Relaxed crystal structures

KSn (I41/acd), relaxed in r2SCAN:
{"group": "I4_1/acd", "origin": 2, "cell": {"a": 11.439, "c": 18.75}, "sites": [["K", "16e", 0.1367, 0, 0.25], ["K", "16f", 0.123, 0.373, 0.125], ["Sn", "32g", 0.0656, 0.1381, 0.4307]]}

KPb (I41/acd), relaxed in r2SCAN:
{"group": "I4_1/acd", "origin": 2, "cell": {"a": 11.614, "c": 19.024}, "sites": [["K", "16e", 0.1315, 0, 0.25], ["K", "16f", 0.1234, 0.3734, 0.125], ["Pb", "32g", 0.063, 0.1317, 0.4332]]}

RbGe (I41/acd), relaxed in r2SCAN:
{"group": "I4_1/acd", "origin": 2, "cell": {"a": 11.1, "c": 18.075}, "sites": [["Rb", "16e", 0.143, 0, 0.25], ["Rb", "16f", 0.1208, 0.3708, 0.125], ["Ge", "32g", 0.0611, 0.1513, 0.425]]}

KGe (I41/acd), relaxed in r2SCAN:
{"group": "I4_1/acd", "origin": 2, "cell": {"a": 10.717, "c": 17.425}, "sites": [["K", "16e", 0.1404, 0, 0.25], ["K", "16f", 0.1222, 0.3722, 0.125], ["Ge", "32g", 0.0627, 0.1474, 0.4268]]}

KSi (I41/acd), relaxed in r2SCAN:
{"group": "I4_1/acd", "origin": 2, "cell": {"a": 10.585, "c": 17.207}, "sites": [["K", "16e", 0.1427, 0, 0.25], ["K", "16f", 0.1221, 0.3721, 0.125], ["Si", "32g", 0.0614, 0.1531, 0.4242]]}

RbSn (I41/acd), relaxed in r2SCAN:
{"group": "I4_1/acd", "origin": 2, "cell": {"a": 11.831, "c": 19.378}, "sites": [["Rb", "16e", 0.14, 0, 0.25], ["Rb", "16f", 0.1213, 0.3713, 0.125], ["Sn", "32g", 0.064, 0.1423, 0.4289]]}
